Relaxed structures from a DFT study of Si on Ga's site at the As core of the 90° Shockley partial in GaAs (F-43m)

They can include metastable forms and reference structures, such as a clean host or a free molecule. Learned potentials proposed many of the starting structures, and made any amorphous part.

The defect in the dipole's cell (As288Ga287Si, charge -3), relaxed in r2SCAN:
576
Lattice="19.6274 -19.6999 0.0151 21.968 19.6999 -0.0305 0 0 16.0337" pbc="T T T"
As 20.429 -16.825 0.011
Ga 22.715 -15.994 0.015
As 22.619 -13.536 0.014
Ga 17.989 -12.716 0.012
Ga 24.899 -12.673 0.01
As 10.974 -10.269 0.013
As 17.966 -10.253 0.013
As 24.873 -10.231 0.013
Ga 20.285 -9.433 0.015
Ga 27.173 -9.425 0.007
As 20.328 -6.977 0.018
As 27.193 -6.986 0.026
Ga 29.48 -6.166 0.03
Ga 8.594 -6.121 0.015
Ga 15.697 -6.143 0.01
Ga 22.647 -6.144 0.019
As 8.502 -3.661 0.019
As 15.823 -3.685 0.01
As 22.752 -3.695 0.033
As 29.541 -3.745 0.034
Ga 3.816 -2.867 0.011
Ga 18.185 -2.87 0.023
Ga 25.069 -2.853 0.04
As 18.52 -0.427 0.026
Ga 1.129 0.416 0.024
Ga 20.849 0.415 0.03
As 28.139 2.799 0.012
As 21.14 2.866 0.022
As 14.353 3.005 0.004
Ga 30.553 3.559 0.012
Ga 16.639 3.75 0.015
Ga 23.484 3.689 0.027
As 30.59 6.069 -0.009
As 16.71 6.184 0.009
As 23.585 6.152 0.012
Ga 32.924 6.93 -0.018
Ga 19.006 6.992 0.005
Ga 25.922 6.962 0.015
As 19.024 9.439 -0.004
As 25.948 9.43 0
Ga 14.438 10.198 -0.006
Ga 28.275 10.25 0
Ga 21.324 10.264 -0.008
As 14.398 12.621 -0.007
As 21.283 12.717 -0.021
As 28.247 12.719 -0.013
Ga 23.585 13.542 -0.018
Ga 31.848 -3.015 0.085
As 3.467 -0.414 0.082
As 25.334 -0.416 0.054
Ga 7.909 0.4 0.063
Ga 13.872 0.624 0.286
As 32.326 -0.629 0.368
Ga 11.633 0.616 1.317
As 34.627 -0.581 1.76
Ga 12.174 -6.055 1.947
As 12.235 -3.57 1.859
As 10.962 2.939 1.906
As 16.975 -16.825 2.003
Ga 19.273 -15.99 2.015
As 19.165 -13.534 2.014
As 26.042 -13.499 1.998
Ga 14.457 -12.756 2.011
Ga 21.468 -12.711 2.016
As 14.462 -10.268 2.008
As 21.438 -10.256 2.017
As 28.302 -10.247 2.002
Ga 30.606 -9.476 2.011
Ga 9.814 -9.402 2.022
Ga 16.794 -9.437 2.019
Ga 23.739 -9.417 2.022
As 30.598 -7.057 2.011
As 16.838 -6.968 2.028
As 23.774 -6.969 2.025
As 9.827 -6.904 2.014
Ga 32.903 -6.315 2.036
Ga 19.177 -6.153 2.026
Ga 26.077 -6.134 2.031
As 5.03 -3.672 2.023
As 19.297 -3.695 2.041
As 26.188 -3.69 2.034
Ga 35.114 -2.971 1.951
Ga 21.636 -2.858 2.041
Ga 14.676 -2.81 1.993
As 28.74 -0.419 2.031
Ga 39.3 0.42 1.971
As 31.701 2.77 2.044
As 4.235 2.874 2.003
As 17.712 2.864 2.019
As 24.629 2.867 2.033
Ga 34.138 3.549 1.977
Ga 27.023 3.647 2.034
Ga 20.02 3.693 2.027
Ga 6.487 3.759 1.967
Ga 13.203 3.833 1.977
As 27.085 6.127 2.018
As 34.096 6.062 1.981
As 20.127 6.152 2.011
As 13.262 6.255 2.002
Ga 29.439 6.917 2.014
Ga 8.698 7.023 1.956
Ga 15.573 6.988 2.01
Ga 22.442 6.979 2.014
As 15.579 9.42 2.007
As 22.473 9.44 2.001
As 29.463 9.416 2
Ga 17.869 10.248 1.996
Ga 24.79 10.266 2.001
As 17.823 12.692 1.978
As 24.761 12.729 1.991
Ga 20.111 13.525 1.979
Ga 27.08 13.565 1.995
As 20.016 15.974 1.965
Ga 22.292 16.814 1.972
As 21.987 19.272 1.983
As 32.901 -3.919 2.066
Ga 28.506 -2.867 2.055
Ga 7.347 -2.792 2.065
As 15.193 -0.398 2.074
As 21.917 -0.41 2.062
Ga 4.657 0.425 2.071
Ga 17.484 0.407 2.052
Ga 24.27 0.42 2.069
As 7.04 -0.335 2.21
Ga 31.097 0.366 2.179
As 11.745 -0.36 3.642
Ga 35.749 0.374 3.82
Ga 11.185 -2.752 3.919
As 38.141 -0.43 3.924
Ga 9.851 3.811 3.935
As 20.436 -16.824 4.018
Ga 22.724 -15.992 4.025
As 15.67 -13.553 4.01
As 22.616 -13.539 4.02
Ga 17.987 -12.723 4.016
Ga 24.905 -12.709 4.016
As 10.978 -10.272 4.02
As 17.967 -10.261 4.019
As 24.868 -10.262 4.02
Ga 13.297 -9.397 4.005
Ga 20.285 -9.437 4.021
Ga 27.16 -9.445 4.01
As 20.329 -6.981 4.026
As 27.169 -7.015 4.025
As 13.32 -6.904 3.987
Ga 29.464 -6.232 4.023
Ga 15.676 -6.113 4.031
Ga 22.642 -6.139 4.028
Ga 8.672 -6.008 4.025
As 29.507 -3.826 4.046
As 36.237 -3.754 3.979
As 22.771 -3.69 4.035
As 15.766 -3.646 4.045
As 8.699 -3.497 4.032
Ga 31.79 -3.025 4.041
Ga 3.789 -2.879 4.015
Ga 18.148 -2.855 4.042
Ga 25.094 -2.849 4.044
As 3.454 -0.422 4.021
Ga 1.134 0.419 4.001
As 35.408 2.83 3.969
As 14.275 2.88 3.968
As 21.145 2.868 4.031
As 7.569 3.003 3.997
Ga 16.577 3.68 4.014
Ga 23.489 3.697 4.032
Ga 37.729 3.681 3.969
As 16.679 6.134 4.011
As 30.596 6.075 4.04
As 9.843 6.242 3.951
As 23.594 6.162 4.018
Ga 32.932 6.926 3.993
Ga 12.133 7.034 4.009
Ga 18.981 6.962 4.012
Ga 25.932 6.979 4.015
As 19.008 9.415 3.999
As 12.126 9.458 4.012
As 25.969 9.453 4.003
Ga 14.441 10.206 4.018
Ga 21.309 10.249 4.002
Ga 28.304 10.289 3.998
As 14.419 12.625 4.026
As 21.267 12.704 3.988
As 28.307 12.778 3.992
Ga 16.681 13.504 3.986
Ga 23.57 13.53 3.99
As 23.464 15.984 3.979
Ga 18.857 16.82 3.959
As 18.476 -0.41 4.109
As 25.406 -0.411 4.06
Ga 14.041 0.402 4.06
Ga 20.814 0.417 4.075
As 28.156 2.808 4.06
Ga 30.57 3.571 4.075
Ga 27.794 0.334 4.155
As 31.463 -0.675 4.283
Ga 8.073 0.615 4.297
Ga 10.308 0.606 5.338
As 34.873 -0.461 5.899
Ga 39.268 0.411 5.944
As 10.937 2.931 5.915
As 16.954 -16.83 6.01
Ga 19.259 -16.001 6.02
As 19.157 -13.541 6.024
As 26.041 -13.496 6.033
Ga 14.492 -12.72 6.014
Ga 21.463 -12.718 6.026
As 21.432 -10.261 6.028
As 14.478 -10.245 6.006
As 28.308 -10.247 6.009
Ga 30.606 -9.452 6.03
Ga 9.814 -9.405 6.024
Ga 16.808 -9.429 6.021
Ga 23.733 -9.422 6.02
As 16.853 -6.968 6.021
As 23.767 -6.974 6.033
As 30.601 -7.03 6.044
As 9.825 -6.908 6.027
Ga 32.903 -6.265 6.038
Ga 19.188 -6.153 6.031
Ga 12.17 -6.058 6.011
Ga 26.07 -6.144 6.024
As 32.881 -3.852 6.044
As 5.004 -3.703 6.011
As 19.31 -3.7 6.031
As 26.178 -3.707 6.047
As 12.221 -3.569 6.012
Ga 21.65 -2.863 6.038
Ga 35.091 -2.915 5.972
Ga 7.307 -2.813 6.015
Ga 28.469 -2.828 6.023
As 21.956 -0.418 6.049
Ga 24.286 0.419 6.048
As 4.231 2.88 6.017
As 17.687 2.861 6.028
As 24.623 2.871 6.039
Ga 34.206 3.648 6.004
Ga 13.225 3.729 5.984
Ga 20.01 3.683 6.028
Ga 27 3.674 6.044
Ga 6.492 3.762 6.025
As 20.121 6.145 6.019
As 27.076 6.147 6.025
As 34.144 6.127 5.996
As 13.249 6.181 6.003
Ga 8.704 7.016 5.97
Ga 15.556 6.957 6.014
Ga 22.438 6.971 6.019
Ga 29.424 6.952 6.022
As 15.577 9.393 6.016
As 22.469 9.431 6.006
As 29.456 9.438 6.008
Ga 17.868 10.232 6.002
Ga 24.787 10.252 6.006
As 17.828 12.676 5.988
As 24.752 12.713 5.993
Ga 20.111 13.531 5.99
Ga 27.068 13.541 5.99
As 20.018 15.985 5.969
Ga 22.296 16.825 5.982
As 22 19.285 5.979
Ga 14.629 -2.782 6.071
As 29.013 -0.476 6.098
As 6.756 -0.401 6.098
Ga 4.478 0.415 6.058
Ga 17.297 0.417 6.103
Ga 32.543 0.354 6.137
As 31.887 2.771 6.065
As 14.905 -0.329 6.216
As 10.198 -0.385 7.644
Ga 10.811 -2.776 7.918
Ga 35.916 0.359 7.923
Ga 9.868 3.779 7.934
As 20.429 -16.825 8.027
Ga 22.716 -15.994 8.031
As 15.673 -13.54 8.023
As 22.62 -13.535 8.03
Ga 17.99 -12.715 8.03
Ga 24.899 -12.672 8.023
As 10.974 -10.268 8.031
As 17.967 -10.253 8.031
As 24.873 -10.23 8.026
Ga 13.305 -9.427 8.014
Ga 20.285 -9.432 8.034
Ga 27.173 -9.424 8.008
As 20.329 -6.976 8.044
As 27.194 -6.985 8.024
As 13.349 -6.95 7.994
Ga 29.481 -6.164 8.038
Ga 8.594 -6.121 8.032
Ga 15.697 -6.143 8.027
Ga 22.649 -6.143 8.044
As 36.242 -3.781 7.96
As 8.502 -3.661 8.035
As 15.823 -3.685 8.026
As 29.544 -3.743 8.03
Ga 3.816 -2.867 8.028
Ga 18.185 -2.87 8.039
Ga 25.073 -2.853 8.04
As 18.52 -0.427 8.041
As 38.237 -0.437 7.979
Ga 27.709 0.324 7.977
Ga 1.13 0.416 8.042
Ga 20.849 0.415 8.044
As 28.141 2.799 8.036
As 35.436 2.809 7.995
As 7.626 2.884 8.005
As 21.14 2.866 8.037
As 14.352 3.005 8.018
Ga 30.554 3.561 8.035
Ga 16.638 3.75 8.03
Ga 23.483 3.69 8.042
Ga 37.736 3.695 7.995
As 30.59 6.07 8.011
As 9.837 6.215 7.969
As 16.71 6.184 8.023
As 23.585 6.152 8.028
Ga 32.924 6.93 8
Ga 12.129 7.009 8.007
Ga 19.005 6.992 8.021
Ga 25.921 6.963 8.032
As 12.122 9.447 8.018
As 19.024 9.439 8.01
As 25.948 9.43 8.016
Ga 14.438 10.197 8.017
Ga 28.275 10.25 8.016
Ga 21.324 10.264 8.008
As 14.398 12.62 8.028
As 21.283 12.717 7.994
As 28.247 12.719 8.003
Ga 16.678 13.484 7.989
Ga 23.586 13.542 7.998
As 23.483 15.997 7.987
Ga 18.861 16.802 7.975
As 22.754 -3.694 8.052
Ga 31.852 -3.016 8.083
As 3.468 -0.414 8.1
As 25.34 -0.415 8.069
Ga 7.909 0.4 8.079
Ga 13.871 0.624 8.302
As 32.333 -0.631 8.383
Ga 11.633 0.614 9.333
As 34.634 -0.583 9.766
As 12.234 -3.571 9.876
As 10.962 2.938 9.922
As 16.978 -16.823 10.021
Ga 19.276 -15.988 10.032
As 19.168 -13.532 10.032
As 26.042 -13.498 10.013
Ga 14.457 -12.757 10.028
Ga 21.472 -12.709 10.033
As 14.461 -10.269 10.026
As 21.444 -10.252 10.035
As 28.3 -10.252 10.008
Ga 9.813 -9.402 10.039
Ga 16.793 -9.437 10.037
Ga 23.746 -9.416 10.035
As 16.836 -6.967 10.046
As 9.826 -6.905 10.031
Ga 19.174 -6.152 10.046
Ga 12.173 -6.055 9.963
Ga 26.098 -6.12 10.019
As 5.03 -3.672 10.04
As 26.183 -3.683 10.049
Ga 35.124 -2.971 9.963
Ga 28.505 -2.891 10.046
Ga 14.675 -2.811 10.008
Ga 39.302 0.422 9.988
As 4.236 2.875 10.02
As 17.712 2.863 10.034
As 24.628 2.867 10.049
Ga 34.138 3.547 9.995
Ga 20.02 3.693 10.042
Ga 6.487 3.759 9.984
Ga 13.206 3.825 9.995
As 27.084 6.128 10.036
As 34.095 6.06 9.998
As 13.268 6.245 10.022
As 20.128 6.151 10.027
Ga 29.438 6.918 10.032
Ga 8.7 7.014 9.97
Ga 15.578 6.982 10.028
Ga 22.442 6.979 10.03
As 15.587 9.415 10.024
As 22.474 9.44 10.016
As 29.462 9.416 10.017
Ga 17.876 10.245 10.014
Ga 24.791 10.267 10.017
As 17.835 12.689 9.997
As 24.763 12.729 10.007
Ga 20.121 13.526 9.998
Ga 27.081 13.565 10.011
As 20.017 15.975 9.981
Ga 22.293 16.816 9.989
As 21.988 19.274 10.001
Ga 30.599 -9.491 10.05
As 23.795 -6.967 10.052
As 30.572 -7.038 10.087
Ga 32.916 -6.306 10.073
As 32.908 -3.916 10.069
As 19.296 -3.694 10.058
Ga 21.635 -2.855 10.056
Ga 7.347 -2.792 10.082
As 15.194 -0.399 10.088
As 21.916 -0.408 10.078
As 28.744 -0.44 10.056
Ga 4.658 0.426 10.089
Ga 17.484 0.406 10.068
Ga 24.269 0.42 10.08
As 31.701 2.762 10.065
Ga 27.021 3.648 10.054
As 7.04 -0.336 10.227
Ga 31.103 0.353 10.194
As 11.746 -0.361 11.659
Ga 35.743 0.373 11.837
Ga 11.185 -2.752 11.936
As 38.137 -0.43 11.938
As 20.441 -16.819 12.035
Ga 22.73 -15.986 12.042
As 15.67 -13.553 12.027
As 22.625 -13.529 12.037
Ga 17.988 -12.723 12.033
Ga 24.917 -12.697 12.033
As 10.977 -10.274 12.037
As 17.969 -10.261 12.036
As 24.884 -10.241 12.037
Ga 27.192 -9.458 12.027
Ga 13.296 -9.398 12.022
Ga 20.287 -9.436 12.038
As 20.333 -6.979 12.043
As 27.228 -6.992 12.042
As 13.318 -6.905 12.004
Si 29.472 -6.225 12.042
Ga 15.672 -6.113 12.048
Ga 22.648 -6.136 12.045
Ga 8.672 -6.008 12.042
As 36.239 -3.754 11.996
As 8.699 -3.497 12.049
Ga 3.79 -2.878 12.032
As 3.454 -0.421 12.039
Ga 1.136 0.422 12.019
As 35.409 2.828 11.985
As 14.278 2.873 11.985
As 21.144 2.869 12.048
As 7.569 3.003 12.014
Ga 16.579 3.676 12.031
Ga 23.487 3.697 12.049
Ga 37.73 3.681 11.986
Ga 9.852 3.807 11.951
As 16.684 6.13 12.028
As 9.844 6.239 11.967
As 23.594 6.163 12.034
Ga 32.93 6.924 12.011
Ga 12.137 7.017 12.026
Ga 18.985 6.959 12.029
Ga 25.931 6.981 12.031
As 12.139 9.444 12.029
As 19.014 9.412 12.016
As 25.969 9.455 12.02
Ga 14.454 10.196 12.035
Ga 21.314 10.248 12.019
Ga 28.303 10.29 12.015
As 14.436 12.617 12.043
As 21.274 12.703 12.005
As 28.307 12.779 12.008
Ga 16.698 13.505 12.003
Ga 23.575 13.53 12.007
As 23.465 15.985 11.996
Ga 18.86 16.821 11.976
As 29.52 -3.871 12.066
As 22.767 -3.688 12.051
As 15.764 -3.646 12.062
Ga 31.829 -3.041 12.057
Ga 18.146 -2.854 12.058
Ga 25.087 -2.845 12.061
As 18.475 -0.409 12.125
As 25.4 -0.409 12.075
Ga 14.043 0.397 12.077
Ga 20.813 0.419 12.091
As 28.154 2.802 12.077
Ga 30.568 3.566 12.093
As 30.594 6.071 12.056
Ga 27.788 0.326 12.171
As 31.432 -0.706 12.298
Ga 8.074 0.614 12.313
Ga 10.308 0.605 13.355
As 34.868 -0.462 13.917
As 10.937 2.93 13.933
As 16.955 -16.829 14.027
Ga 19.261 -16 14.037
As 19.159 -13.54 14.04
Ga 14.489 -12.723 14.031
Ga 21.465 -12.716 14.043
As 21.437 -10.258 14.043
As 28.305 -10.254 14.036
As 14.477 -10.248 14.022
Ga 30.599 -9.468 14.024
Ga 9.813 -9.405 14.04
Ga 16.806 -9.43 14.037
Ga 23.739 -9.422 14.041
As 16.85 -6.969 14.036
As 23.785 -6.974 14.04
As 30.576 -7.013 14.004
As 9.824 -6.909 14.044
Ga 32.916 -6.254 14.034
Ga 19.185 -6.153 14.045
Ga 12.169 -6.059 14.028
As 5.005 -3.703 14.028
As 19.308 -3.699 14.047
As 12.221 -3.569 14.029
Ga 35.101 -2.913 13.991
Ga 7.307 -2.813 14.032
Ga 39.264 0.412 13.961
As 4.231 2.881 14.034
As 17.688 2.86 14.046
Ga 34.201 3.64 14.02
Ga 13.228 3.72 14
Ga 20.011 3.683 14.046
Ga 6.493 3.762 14.042
As 20.122 6.144 14.037
As 27.075 6.148 14.04
As 34.141 6.12 14.013
As 13.255 6.17 14.017
Ga 8.706 7.006 13.99
Ga 15.561 6.952 14.03
Ga 22.439 6.97 14.037
Ga 29.423 6.952 14.038
As 15.585 9.388 14.033
As 22.471 9.431 14.024
As 29.455 9.438 14.025
Ga 17.874 10.23 14.018
Ga 24.788 10.253 14.023
As 17.839 12.675 14.002
As 24.753 12.713 14.011
Ga 20.119 13.532 14.006
Ga 27.069 13.541 14.007
As 20.018 15.986 13.986
Ga 22.296 16.827 13.998
As 21.997 19.287 13.994
As 26.041 -13.495 14.051
Ga 26.088 -6.132 14.07
As 32.886 -3.848 14.076
As 26.167 -3.703 14.066
Ga 21.647 -2.861 14.056
Ga 28.458 -2.85 14.073
Ga 14.629 -2.783 14.089
As 28.999 -0.494 14.113
As 6.756 -0.401 14.115
As 21.953 -0.416 14.066
Ga 32.528 0.328 14.146
Ga 4.478 0.416 14.074
Ga 17.298 0.417 14.121
Ga 24.283 0.42 14.067
As 31.883 2.754 14.077
As 24.621 2.871 14.055
Ga 26.998 3.675 14.058
As 14.905 -0.33 14.234
As 10.198 -0.385 15.662
Ga 10.811 -2.776 15.936
Ga 35.908 0.354 15.948
As 15.672 -13.541 16.04
Ga 13.304 -9.428 16.03
As 13.349 -6.95 16.011
As 36.241 -3.779 15.982
As 38.232 -0.437 15.996
Ga 27.699 0.326 15.99
As 35.434 2.807 16.012
As 7.626 2.884 16.022
Ga 37.734 3.694 16.011
Ga 9.868 3.779 15.952
As 9.837 6.214 15.989
Ga 12.129 7.009 16.009
As 12.122 9.447 16.015
Ga 16.677 13.485 15.993
As 23.482 15.997 16.004
Ga 18.86 16.803 15.993
